Relaxed structures from a DFT study of interstitial O at the coincidence interface of Al-terminated θ-CuAl2(001) with two sheets of graphene

They can include metastable forms and reference structures, such as a clean host or a free molecule. Learned potentials proposed many of the starting structures, and made any amorphous part.

A periodic cell (Al60C80Cu30O), relaxed in r2SCAN+rVV10 with the first 58 atoms held:
171
Lattice="5.9905 5.9905 0 -11.981 5.9905 0 -0.4196 -0.4196 19.7198" pbc="T T T"
C -1.664 1.918 14.944
C -3.055 2.309 14.935
C 0.729 2.502 14.941
C -0.66 2.914 14.92
C -5.859 3.106 14.927
C -7.25 3.51 14.918
C -1.061 4.307 14.917
C -2.451 4.716 14.936
C -7.655 4.902 14.927
C -9.041 5.315 14.938
C -0.06 5.302 14.94
C -5.254 5.507 14.93
C 3.722 5.499 14.941
C 2.335 5.91 14.925
C -2.864 6.102 14.932
C -4.254 6.506 14.918
C -9.45 6.704 14.92
C -10.842 7.105 14.925
C 1.934 7.302 14.92
C -8.452 7.706 14.935
C 0.545 7.71 14.938
C -4.659 7.897 14.932
C -6.044 8.309 14.936
C -2.257 8.504 14.942
C -8.843 9.097 14.944
C -6.454 9.7 14.917
C -7.846 10.1 14.92
C -5.459 10.701 14.94
C -1.261 0.516 14.996
C 1.737 3.51 14.996
C -3.456 3.708 14.985
C -4.858 4.113 14.963
C 1.332 4.911 14.953
C -6.648 5.902 14.963
C -11.84 6.102 14.953
C -0.46 6.701 14.998
C -1.862 7.109 14.981
C -7.053 7.305 14.985
C -3.652 8.898 14.981
C -4.059 10.301 14.998
Cu -1.098 0.675 17.244
Cu 1.895 3.673 17.244
Cu -3.961 3.789 17.232
Cu -6.971 6.799 17.232
Cu -0.973 6.787 17.231
Cu -3.974 9.788 17.231
Al -3.086 1.701 18.49
Al -6.033 2.825 18.484
Al -0.11 2.755 18.494
Al -7.935 4.728 18.484
Al -1.942 4.727 18.487
Al 3.975 4.66 18.494
Al -10.982 5.792 18.486
Al -4.933 5.828 18.483
Al 1.022 5.769 18.486
Al -9.06 7.675 18.49
Al -3.03 7.73 18.478
Al -6.034 8.819 18.487
Al 1.445 2.107 1.101
Al -1.539 3.217 1.077
Al -5.636 5.142 1.082
Al 0.345 5.119 1.105
Al -8.621 6.221 1.107
Al -2.636 6.239 1.091
Al 3.329 6.201 1.102
Al -4.536 8.13 1.105
Al 1.458 8.118 1.087
Al -7.537 9.212 1.103
Al -1.53 9.228 1.109
Al -5.63 11.096 1.103
Cu -3.589 4.181 2.249
Cu -0.6 1.16 2.266
Cu 2.395 4.157 2.297
Cu -6.582 7.178 2.3
Cu -0.588 7.173 2.285
Cu -3.579 10.166 2.305
Al -2.631 2.131 3.426
Al -5.637 3.217 3.445
Al -1.537 5.134 3.443
Al 0.364 3.209 3.463
Al 4.433 5.109 3.462
Al -7.548 5.157 3.497
Al -10.528 6.199 3.464
Al -4.553 6.222 3.451
Al 1.428 6.187 3.481
Al -8.606 8.139 3.497
Al -2.608 8.141 3.484
Al -5.602 9.197 3.499
Cu -0.589 1.159 4.633
Cu -3.595 4.178 4.608
Cu 2.399 4.177 4.71
Cu -6.578 7.182 4.711
Cu -0.578 7.165 4.693
Cu -3.567 10.16 4.716
Al -1.52 3.239 5.738
Al -4.51 2.134 5.774
Al 1.475 2.108 5.785
Al -5.645 5.115 5.802
Al -2.641 6.235 5.764
Al 3.363 6.236 5.794
Al -5.632 11.098 5.828
Al 0.364 5.133 5.892
Al -8.609 6.203 5.894
Al -4.544 8.128 5.885
Al -7.545 9.222 5.879
Al -1.519 9.191 5.868
Cu -0.583 1.197 7.039
Cu -3.57 4.191 6.995
Cu 2.382 4.241 7.199
Cu -0.525 7.143 7.178
Cu -6.592 7.175 7.183
Cu -3.563 10.15 7.188
Al 1.772 6.535 8.046
Al -5.508 3.208 8.111
Al 0.392 3.176 8.063
Al -7.397 5.011 8.083
Al -1.686 5.241 8.119
Al 4.482 5.181 8.101
Al -10.554 6.232 8.105
Al -4.523 6.176 8.085
Al -2.67 8.019 8.084
Al -8.723 8.085 8.102
Al -5.697 9.294 8.108
Al -2.336 2.471 8.261
O -1.07 3.763 8.965
C 1.131 1.189 11.65
C 2.134 2.192 11.647
C -4.456 2.791 11.643
C -7.256 3.584 11.639
C -8.648 3.988 11.631
C -4.86 4.183 11.65
C 4.126 4.183 11.632
C -6.253 4.587 11.645
C 2.734 4.588 11.639
C 5.13 5.187 11.639
C -9.052 5.381 11.626
C -0.066 5.38 11.647
C -10.446 5.786 11.63
C -1.46 5.785 11.645
C -6.656 5.98 11.635
C 2.331 5.98 11.64
C -8.049 6.384 11.625
C 0.937 6.384 11.632
C -4.26 6.58 11.642
C -5.653 6.983 11.632
C -1.864 7.179 11.639
C -3.257 7.583 11.642
C -8.454 7.778 11.627
C 0.532 7.778 11.631
C -0.861 8.182 11.634
C -6.058 8.376 11.621
C -7.45 8.781 11.623
C -3.66 8.976 11.632
C -5.054 9.38 11.623
C -5.458 10.773 11.633
C -1.265 0.589 11.658
C -2.657 0.992 11.656
C -0.262 1.594 11.669
C -3.061 2.386 11.661
C -0.665 2.985 11.692
C -2.058 3.389 11.686
C 1.73 3.584 11.652
C 0.338 3.988 11.671
C -2.463 4.781 11.663
C -3.856 5.187 11.651
Cu -1.039 0.726 19.606
Cu 1.953 3.728 19.617
Cu -3.999 3.768 19.591
Cu -6.997 6.765 19.609
Cu -1.005 6.764 19.605
Cu -3.993 9.753 19.615

A periodic cell (Al60C80Cu30O), relaxed in r2SCAN+rVV10 with the first 58 atoms held:
171
Lattice="5.9905 5.9905 0 -11.981 5.9905 0 -0.4196 -0.4196 19.7198" pbc="T T T"
C -1.664 1.918 14.944
C -3.055 2.309 14.935
C 0.729 2.502 14.941
C -0.66 2.914 14.92
C -5.859 3.106 14.927
C -7.25 3.51 14.918
C -1.061 4.307 14.917
C -2.451 4.716 14.936
C -7.655 4.902 14.927
C -9.041 5.315 14.938
C -0.06 5.302 14.94
C -5.254 5.507 14.93
C 3.722 5.499 14.941
C 2.335 5.91 14.925
C -2.864 6.102 14.932
C -4.254 6.506 14.918
C -9.45 6.704 14.92
C -10.842 7.105 14.925
C 1.934 7.302 14.92
C -8.452 7.706 14.935
C 0.545 7.71 14.938
C -4.659 7.897 14.932
C -6.044 8.309 14.936
C -2.257 8.504 14.942
C -8.843 9.097 14.944
C -6.454 9.7 14.917
C -7.846 10.1 14.92
C -5.459 10.701 14.94
C -1.261 0.516 14.996
C 1.737 3.51 14.996
C -3.456 3.708 14.985
C -4.858 4.113 14.963
C 1.332 4.911 14.953
C -6.648 5.902 14.963
C -11.84 6.102 14.953
C -0.46 6.701 14.998
C -1.862 7.109 14.981
C -7.053 7.305 14.985
C -3.652 8.898 14.981
C -4.059 10.301 14.998
Cu -1.098 0.675 17.244
Cu 1.895 3.673 17.244
Cu -3.961 3.789 17.232
Cu -6.971 6.799 17.232
Cu -0.973 6.787 17.231
Cu -3.974 9.788 17.231
Al -3.086 1.701 18.49
Al -6.033 2.825 18.484
Al -0.11 2.755 18.494
Al -7.935 4.728 18.484
Al -1.942 4.727 18.487
Al 3.975 4.66 18.494
Al -10.982 5.792 18.486
Al -4.933 5.828 18.483
Al 1.022 5.769 18.486
Al -9.06 7.675 18.49
Al -3.03 7.73 18.478
Al -6.034 8.819 18.487
Al 1.423 2.123 1.119
Al -1.551 3.217 1.109
Al -5.627 5.129 1.079
Al 0.34 5.125 1.116
Al -8.643 6.241 1.075
Al -2.629 6.221 1.107
Al 3.319 6.213 1.112
Al -4.522 8.117 1.075
Al 1.452 8.128 1.103
Al -7.553 9.223 1.089
Al -1.528 9.222 1.097
Al -5.654 11.113 1.097
Cu -6.586 7.181 2.247
Cu -3.596 10.174 2.25
Cu -0.624 1.179 2.308
Cu -3.585 4.173 2.296
Cu 2.378 4.177 2.308
Cu -0.588 7.169 2.299
Al -7.548 5.141 3.418
Al -4.551 6.205 3.441
Al -2.628 8.131 3.439
Al -5.645 9.227 3.411
Al -2.645 2.151 3.503
Al -5.612 3.203 3.488
Al 0.353 3.209 3.509
Al -1.567 5.146 3.504
Al 4.391 5.162 3.507
Al -10.555 6.227 3.454
Al 1.425 6.215 3.5
Al -8.643 8.135 3.452
Cu -6.589 7.185 4.612
Cu -3.606 10.164 4.617
Cu -0.614 1.196 4.719
Cu -3.608 4.184 4.705
Cu 2.371 4.184 4.718
Cu -0.609 7.186 4.707
Al -8.648 6.233 5.745
Al -5.671 5.147 5.779
Al -4.539 8.113 5.765
Al -7.538 9.235 5.772
Al -1.568 9.246 5.785
Al -5.657 11.116 5.776
Al 1.449 2.122 5.87
Al -4.579 2.165 5.929
Al -1.576 3.245 5.879
Al 0.325 5.155 5.883
Al -2.655 6.225 5.851
Al 3.325 6.237 5.889
Cu -6.599 7.19 7.016
Cu -3.612 10.172 7.022
Cu -0.585 1.197 7.197
Cu -3.668 4.195 7.178
Cu 2.38 4.164 7.195
Cu -0.624 7.245 7.183
Al -5.969 3.556 8.042
Al -2.697 2.118 8.131
Al 0.231 3.343 8.1
Al 4.526 5.044 8.085
Al -1.6 5.173 8.145
Al -10.598 6.121 8.089
Al -4.582 6.283 8.073
Al 1.455 6.27 8.136
Al -2.734 8.132 8.063
Al -8.543 8.183 8.079
Al -5.606 9.181 8.069
Al -7.86 5.452 8.264
O -9.138 6.726 8.971
C -1.159 0.473 11.637
C -0.155 1.477 11.639
C -2.956 2.27 11.622
C -4.35 2.675 11.625
C -0.56 2.869 11.632
C -1.952 3.273 11.623
C 1.837 3.468 11.647
C 0.444 3.873 11.635
C -4.753 4.067 11.637
C 2.84 4.472 11.639
C -2.357 4.666 11.621
C -3.75 5.071 11.63
C 0.04 5.266 11.626
C -1.353 5.67 11.62
C 2.437 5.864 11.629
C 1.043 6.269 11.62
C -4.153 6.463 11.634
C -5.546 6.867 11.64
C 3.439 6.867 11.631
C -1.758 7.064 11.632
C -3.15 7.467 11.637
C 0.638 7.663 11.624
C -0.754 8.067 11.636
C -5.951 8.26 11.632
C -7.345 8.664 11.643
C -3.554 8.859 11.639
C -4.947 9.264 11.629
C -7.749 10.058 11.638
C -5.352 10.658 11.638
C -6.745 11.062 11.636
C -7.148 3.468 11.652
C -6.146 4.471 11.655
C -8.945 5.265 11.662
C -10.339 5.67 11.65
C -6.55 5.864 11.658
C -7.942 6.268 11.671
C -10.744 7.064 11.653
C -8.347 7.662 11.667
C -9.74 8.066 11.662
C -2.551 9.863 11.65
Cu -1.046 0.735 19.622
Cu 1.947 3.734 19.622
Cu -3.996 3.765 19.608
Cu -6.995 6.765 19.589
Cu -1.004 6.761 19.611
Cu -3.997 9.756 19.593

A periodic cell (Al60C80Cu30O), relaxed in r2SCAN+rVV10 with the first 58 atoms held:
171
Lattice="5.9905 5.9905 0 -11.981 5.9905 0 -0.4196 -0.4196 19.7198" pbc="T T T"
C -1.664 1.918 14.944
C -3.055 2.309 14.935
C 0.729 2.502 14.941
C -0.66 2.914 14.92
C -5.859 3.106 14.927
C -7.25 3.51 14.918
C -1.061 4.307 14.917
C -2.451 4.716 14.936
C -7.655 4.902 14.927
C -9.041 5.315 14.938
C -0.06 5.302 14.94
C -5.254 5.507 14.93
C 3.722 5.499 14.941
C 2.335 5.91 14.925
C -2.864 6.102 14.932
C -4.254 6.506 14.918
C -9.45 6.704 14.92
C -10.842 7.105 14.925
C 1.934 7.302 14.92
C -8.452 7.706 14.935
C 0.545 7.71 14.938
C -4.659 7.897 14.932
C -6.044 8.309 14.936
C -2.257 8.504 14.942
C -8.843 9.097 14.944
C -6.454 9.7 14.917
C -7.846 10.1 14.92
C -5.459 10.701 14.94
C -1.261 0.516 14.996
C 1.737 3.51 14.996
C -3.456 3.708 14.985
C -4.858 4.113 14.963
C 1.332 4.911 14.953
C -6.648 5.902 14.963
C -11.84 6.102 14.953
C -0.46 6.701 14.998
C -1.862 7.109 14.981
C -7.053 7.305 14.985
C -3.652 8.898 14.981
C -4.059 10.301 14.998
Cu -1.098 0.675 17.244
Cu 1.895 3.673 17.244
Cu -3.961 3.789 17.232
Cu -6.971 6.799 17.232
Cu -0.973 6.787 17.231
Cu -3.974 9.788 17.231
Al -3.086 1.701 18.49
Al -6.033 2.825 18.484
Al -0.11 2.755 18.494
Al -7.935 4.728 18.484
Al -1.942 4.727 18.487
Al 3.975 4.66 18.494
Al -10.982 5.792 18.486
Al -4.933 5.828 18.483
Al 1.022 5.769 18.486
Al -9.06 7.675 18.49
Al -3.03 7.73 18.478
Al -6.034 8.819 18.487
Al 1.45 2.098 1.085
Al -1.55 3.225 1.088
Al -5.626 5.137 1.098
Al 0.336 5.127 1.099
Al -8.615 6.218 1.106
Al -2.632 6.229 1.099
Al 3.318 6.216 1.083
Al -4.523 8.12 1.103
Al 1.45 8.135 1.106
Al -7.536 9.207 1.088
Al -1.532 9.226 1.112
Al -5.636 11.097 1.097
Cu -0.608 1.167 2.255
Cu -3.591 4.189 2.291
Cu 2.395 4.164 2.26
Cu -6.57 7.171 2.297
Cu -0.597 7.183 2.296
Cu -3.579 10.161 2.296
Al -2.638 2.151 3.445
Al 0.359 3.21 3.428
Al 4.443 5.115 3.423
Al -10.527 6.208 3.448
Al 1.433 6.211 3.446
Al -5.614 3.213 3.497
Al -7.543 5.144 3.495
Al -1.566 5.155 3.484
Al -4.543 6.207 3.49
Al -8.617 8.116 3.456
Al -2.619 8.13 3.49
Al -5.593 9.184 3.493
Cu -0.603 1.168 4.62
Cu 2.409 4.179 4.631
Cu -3.576 4.176 4.697
Cu -6.576 7.159 4.706
Cu -0.588 7.164 4.703
Cu -3.567 10.16 4.702
Al -4.532 2.133 5.842
Al 1.45 2.124 5.752
Al -1.514 3.212 5.785
Al 0.373 5.106 5.795
Al 3.336 6.231 5.78
Al -7.513 9.223 5.78
Al -5.629 11.105 5.77
Al -5.611 5.111 5.862
Al -8.648 6.235 5.855
Al -2.611 6.196 5.921
Al -4.524 8.111 5.867
Al -1.519 9.197 5.871
Cu -0.605 1.161 7.024
Cu 2.416 4.175 7.046
Cu -3.521 4.17 7.165
Cu -0.58 7.11 7.177
Cu -6.609 7.163 7.176
Cu -3.569 10.193 7.175
Al -1.229 4.816 8.044
Al 4.456 5.116 8.046
Al -2.62 2.087 8.08
Al -5.58 3.187 8.133
Al -7.415 5.019 8.081
Al -10.674 6.122 8.116
Al -4.509 6.239 8.115
Al 1.526 6.225 8.076
Al -2.673 8.078 8.109
Al -8.609 8.175 8.055
Al -5.669 9.259 8.102
Al 0.653 2.902 8.265
O -10.06 7.594 8.97
C -3.072 2.311 11.631
C -4.466 2.716 11.625
C -2.069 3.314 11.637
C -7.266 3.51 11.644
C -4.871 4.109 11.635
C -6.263 4.513 11.646
C -2.474 4.707 11.628
C -3.867 5.112 11.63
C -0.077 5.306 11.641
C -1.47 5.71 11.628
C -6.667 5.905 11.646
C 2.32 5.905 11.638
C 0.926 6.309 11.629
C -4.271 6.505 11.635
C -5.664 6.909 11.636
C 3.322 6.908 11.64
C -1.875 7.104 11.634
C -3.267 7.508 11.64
C 0.521 7.703 11.625
C -0.872 8.107 11.634
C -6.069 8.301 11.63
C -7.462 8.706 11.646
C -3.671 8.9 11.639
C -5.065 9.305 11.629
C -2.668 9.904 11.643
C -7.866 10.099 11.648
C -5.47 10.699 11.646
C -6.862 11.102 11.648
C -1.276 0.514 11.654
C -0.271 1.517 11.672
C -0.676 2.91 11.661
C 1.72 3.508 11.682
C 0.327 3.913 11.664
C 2.723 4.512 11.654
C -9.063 5.307 11.652
C -10.457 5.712 11.664
C -8.061 6.31 11.655
C -10.861 7.105 11.699
C -8.466 7.703 11.675
C -9.858 8.107 11.708
Cu -1.041 0.731 19.601
Cu 1.95 3.73 19.603
Cu -4.002 3.769 19.606
Cu -6.99 6.761 19.608
Cu -1.006 6.767 19.61
Cu -3.995 9.752 19.61

A periodic cell (Al60C80Cu30O), relaxed in r2SCAN+rVV10 with the first 58 atoms held:
171
Lattice="5.9905 5.9905 0 -11.981 5.9905 0 -0.4196 -0.4196 19.7198" pbc="T T T"
C -1.664 1.918 14.944
C -3.055 2.309 14.935
C 0.729 2.502 14.941
C -0.66 2.914 14.92
C -5.859 3.106 14.927
C -7.25 3.51 14.918
C -1.061 4.307 14.917
C -2.451 4.716 14.936
C -7.655 4.902 14.927
C -9.041 5.315 14.938
C -0.06 5.302 14.94
C -5.254 5.507 14.93
C 3.722 5.499 14.941
C 2.335 5.91 14.925
C -2.864 6.102 14.932
C -4.254 6.506 14.918
C -9.45 6.704 14.92
C -10.842 7.105 14.925
C 1.934 7.302 14.92
C -8.452 7.706 14.935
C 0.545 7.71 14.938
C -4.659 7.897 14.932
C -6.044 8.309 14.936
C -2.257 8.504 14.942
C -8.843 9.097 14.944
C -6.454 9.7 14.917
C -7.846 10.1 14.92
C -5.459 10.701 14.94
C -1.261 0.516 14.996
C 1.737 3.51 14.996
C -3.456 3.708 14.985
C -4.858 4.113 14.963
C 1.332 4.911 14.953
C -6.648 5.902 14.963
C -11.84 6.102 14.953
C -0.46 6.701 14.998
C -1.862 7.109 14.981
C -7.053 7.305 14.985
C -3.652 8.898 14.981
C -4.059 10.301 14.998
Cu -1.098 0.675 17.244
Cu 1.895 3.673 17.244
Cu -3.961 3.789 17.232
Cu -6.971 6.799 17.232
Cu -0.973 6.787 17.231
Cu -3.974 9.788 17.231
Al -3.086 1.701 18.49
Al -6.033 2.825 18.484
Al -0.11 2.755 18.494
Al -7.935 4.728 18.484
Al -1.942 4.727 18.487
Al 3.975 4.66 18.494
Al -10.982 5.792 18.486
Al -4.933 5.828 18.483
Al 1.022 5.769 18.486
Al -9.06 7.675 18.49
Al -3.03 7.73 18.478
Al -6.034 8.819 18.487
Al 1.43 2.115 1.117
Al -1.54 3.211 1.097
Al -5.631 5.133 1.075
Al 0.346 5.114 1.104
Al -8.632 6.231 1.093
Al -2.637 6.23 1.09
Al 3.334 6.199 1.117
Al -4.531 8.124 1.09
Al 1.462 8.119 1.093
Al -7.548 9.217 1.096
Al -1.531 9.227 1.093
Al -5.651 11.108 1.105
Cu -0.609 1.169 2.31
Cu -3.582 4.175 2.267
Cu 2.388 4.162 2.311
Cu -6.585 7.179 2.267
Cu -0.589 7.166 2.27
Cu -3.594 10.172 2.271
Al -5.627 3.218 3.444
Al -7.541 5.135 3.445
Al -1.544 5.126 3.449
Al -4.556 6.205 3.443
Al -2.625 8.135 3.445
Al -5.636 9.215 3.449
Al -2.626 2.138 3.475
Al 0.372 3.189 3.511
Al 4.41 5.144 3.51
Al -10.556 6.207 3.476
Al 1.437 6.196 3.474
Al -8.623 8.134 3.473
Cu -0.601 1.173 4.724
Cu -3.587 4.176 4.652
Cu 2.393 4.169 4.724
Cu -6.585 7.174 4.652
Cu -0.599 7.166 4.654
Cu -3.595 10.161 4.654
Al -4.541 2.127 5.794
Al -1.547 3.229 5.844
Al -5.654 5.107 5.794
Al 0.34 5.125 5.846
Al -8.635 6.219 5.795
Al -2.647 6.221 5.791
Al -4.539 8.114 5.79
Al -7.529 9.211 5.845
Al -1.529 9.229 5.799
Al -5.637 11.104 5.845
Al 1.439 2.131 5.905
Al 3.35 6.21 5.905
Cu -3.615 4.178 7.083
Cu -6.582 7.145 7.085
Cu -0.607 7.19 7.087
Cu -3.569 10.155 7.086
Cu -0.598 1.178 7.2
Cu 2.398 4.173 7.199
Al -4.503 6.253 8.029
Al -2.696 8.069 8.023
Al -2.705 2.128 8.098
Al -5.566 3.149 8.119
Al 0.237 3.338 8.095
Al 4.561 5.008 8.095
Al -7.605 5.191 8.115
Al -1.605 5.178 8.105
Al -10.475 6.212 8.102
Al 1.443 6.273 8.102
Al -8.634 8.058 8.099
Al -5.581 9.155 8.106
O -6.579 4.178 9.069
C -1.215 0.561 11.629
C -2.607 0.965 11.63
C -0.211 1.564 11.627
C -3.012 2.358 11.633
C -0.616 2.957 11.625
C -2.009 3.361 11.627
C 1.781 3.556 11.629
C 0.388 3.96 11.626
C 2.784 4.559 11.627
C -2.414 4.754 11.627
C -3.808 5.158 11.649
C -9.001 5.352 11.649
C -0.017 5.353 11.627
C -10.395 5.757 11.628
C -1.41 5.758 11.625
C 2.38 5.952 11.627
C 0.986 6.357 11.628
C -4.21 6.551 11.647
C -5.603 6.954 11.649
C -10.8 7.151 11.627
C -1.814 7.152 11.647
C -3.207 7.554 11.649
C -8.403 7.749 11.633
C 0.581 7.751 11.649
C -9.797 8.154 11.63
C -6.007 8.347 11.627
C -7.4 8.752 11.627
C -3.609 8.947 11.647
C -5.003 9.351 11.625
C -7.804 10.145 11.625
C -5.408 10.744 11.627
C -6.801 11.149 11.626
C -4.407 2.764 11.652
C -7.205 3.557 11.705
C -8.595 3.959 11.671
C -4.812 4.156 11.68
C -6.202 4.559 11.714
C -6.605 5.95 11.68
C -7.997 6.354 11.652
C -0.812 8.156 11.671
Cu -1.041 0.731 19.622
Cu 1.951 3.729 19.624
Cu -3.995 3.765 19.597
Cu -6.997 6.766 19.596
Cu -1.003 6.76 19.601
Cu -4 9.756 19.601

A slab (Al60C80Cu30), relaxed in r2SCAN+rVV10 with the first 58 atoms held:
170
Lattice="5.9905 5.9905 0 -11.981 5.9905 0 0 0 29.23" pbc="T T F"
C -1.664 1.918 9.841
C -3.055 2.309 9.832
C 0.729 2.502 9.838
C -0.66 2.914 9.816
C -5.859 3.106 9.823
C -1.061 4.307 9.814
C -2.451 4.716 9.832
C -7.655 4.902 9.823
C 1.332 4.911 9.85
C -9.041 5.315 9.835
C -0.06 5.302 9.836
C -5.254 5.507 9.826
C 3.722 5.499 9.838
C 2.335 5.91 9.822
C -11.84 6.102 9.85
C -2.864 6.102 9.829
C -4.255 6.506 9.815
C -9.45 6.704 9.817
C -10.841 7.105 9.822
C 1.934 7.302 9.817
C -8.452 7.706 9.832
C 0.545 7.71 9.835
C -4.659 7.897 9.829
C -6.044 8.309 9.832
C -2.257 8.504 9.838
C -8.843 9.097 9.841
C -1.26 9.501 9.814
C -6.454 9.7 9.814
C -7.846 10.101 9.816
C -5.459 10.701 9.836
C 1.737 3.51 9.893
C -3.456 3.708 9.882
C -4.858 4.113 9.86
C -6.648 5.902 9.86
C 4.73 6.507 9.893
C -0.46 6.701 9.895
C -1.862 7.109 9.878
C -7.053 7.305 9.882
C -3.652 8.898 9.878
C -4.059 10.301 9.895
Cu -1.098 0.675 12.141
Cu 1.895 3.673 12.141
Cu -3.962 3.789 12.129
Cu -6.971 6.799 12.129
Cu -0.973 6.787 12.128
Cu -3.974 9.788 12.128
Al -3.086 1.701 13.387
Al -0.11 2.755 13.391
Al -7.935 4.728 13.38
Al -1.942 4.727 13.384
Al 3.975 4.66 13.391
Al -10.982 5.792 13.383
Al -4.933 5.828 13.38
Al 1.022 5.769 13.383
Al -9.06 7.675 13.387
Al -3.03 7.73 13.375
Al -6.034 8.819 13.384
Al -0.043 8.816 13.38
C 1.137 1.18 6.486
C -0.256 1.584 6.486
C 2.14 2.183 6.487
C -3.056 2.378 6.486
C -4.449 2.782 6.486
C -0.66 2.978 6.485
C -2.053 3.381 6.485
C 1.736 3.576 6.488
C 0.343 3.98 6.487
C -4.853 4.176 6.487
C 4.133 4.176 6.486
C -6.247 4.579 6.486
C 2.739 4.579 6.486
C -2.457 4.775 6.486
C -3.85 5.178 6.486
C 5.135 5.178 6.487
C -9.046 5.374 6.486
C -0.061 5.374 6.487
C -10.44 5.777 6.485
C -1.454 5.777 6.487
C -6.65 5.973 6.487
C 2.335 5.973 6.485
C -8.044 6.376 6.486
C 0.942 6.376 6.486
C -4.254 6.572 6.486
C 4.732 6.572 6.488
C -5.647 6.975 6.486
C 3.338 6.975 6.486
C -1.858 7.171 6.488
C -3.251 7.574 6.488
C -8.447 7.77 6.486
C 0.538 7.77 6.486
C -0.855 8.173 6.487
C -6.051 8.369 6.486
C -7.445 8.772 6.485
C -3.655 8.968 6.488
C -5.048 9.371 6.487
C -1.259 9.567 6.486
C -2.652 9.971 6.487
C -5.452 10.765 6.487
Cu -1.041 0.732 14.518
Cu 1.951 3.73 14.519
Cu -3.998 3.766 14.506
Cu -6.995 6.762 14.504
Cu -1.006 6.763 14.509
Cu -3.997 9.755 14.51
Al 1.016 1.69 15.718
Al -1.968 2.795 15.708
Al -6.047 4.715 15.697
Al -0.078 4.703 15.717
Al -9.046 5.806 15.71
Al -3.054 5.809 15.711
Al 2.909 5.786 15.718
Al -4.951 7.705 15.71
Al 1.036 7.705 15.711
Al -7.963 8.791 15.706
Al -1.953 8.804 15.715
Al -6.062 10.686 15.715
Cu -1.028 0.75 16.915
Cu 1.969 3.743 16.916
Cu -4.007 3.759 16.908
Cu -7.002 6.753 16.906
Cu -1.011 6.753 16.911
Cu -4.007 9.749 16.911
Al -3.048 1.724 18.093
Al -0.058 2.782 18.102
Al -7.97 4.723 18.095
Al -1.979 4.723 18.096
Al 4.002 4.713 18.101
Al -10.972 5.782 18.093
Al -4.976 5.785 18.088
Al 1.012 5.781 18.095
Al -9.035 7.712 18.092
Al -3.042 7.717 18.091
Al -6.037 8.78 18.094
Al -0.048 8.781 18.096
Cu -1.018 0.754 19.311
Cu -4.01 3.755 19.305
Cu 1.975 3.752 19.312
Cu -7.006 6.751 19.303
Cu -1.016 6.751 19.309
Cu -4.01 9.745 19.308
Al 1.03 1.705 20.479
Al -1.96 2.805 20.472
Al -6.062 4.702 20.467
Al -0.074 4.703 20.477
Al -9.054 5.803 20.472
Al -3.065 5.802 20.474
Al 2.925 5.801 20.479
Al -4.958 7.695 20.472
Al 1.032 7.697 20.474
Al -7.952 8.796 20.471
Al -1.961 8.796 20.476
Al -6.061 10.69 20.476
Cu -4.012 3.753 21.749
Cu -7.008 6.749 21.75
Cu -1.014 0.757 21.759
Cu 1.978 3.755 21.757
Cu -1.018 6.75 21.758
Cu -4.011 9.743 21.754
Al -3.09 1.685 22.72
Al -0.098 2.834 22.721
Al -7.928 4.679 22.72
Al -1.94 4.675 22.719
Al 4.057 4.671 22.721
Al -10.913 5.827 22.717
Al -4.939 5.817 22.719
Al 1.063 5.832 22.718
Al -9.079 7.676 22.719
Al -3.103 7.663 22.714
Al -6.083 8.817 22.721
Al -0.097 8.826 22.718
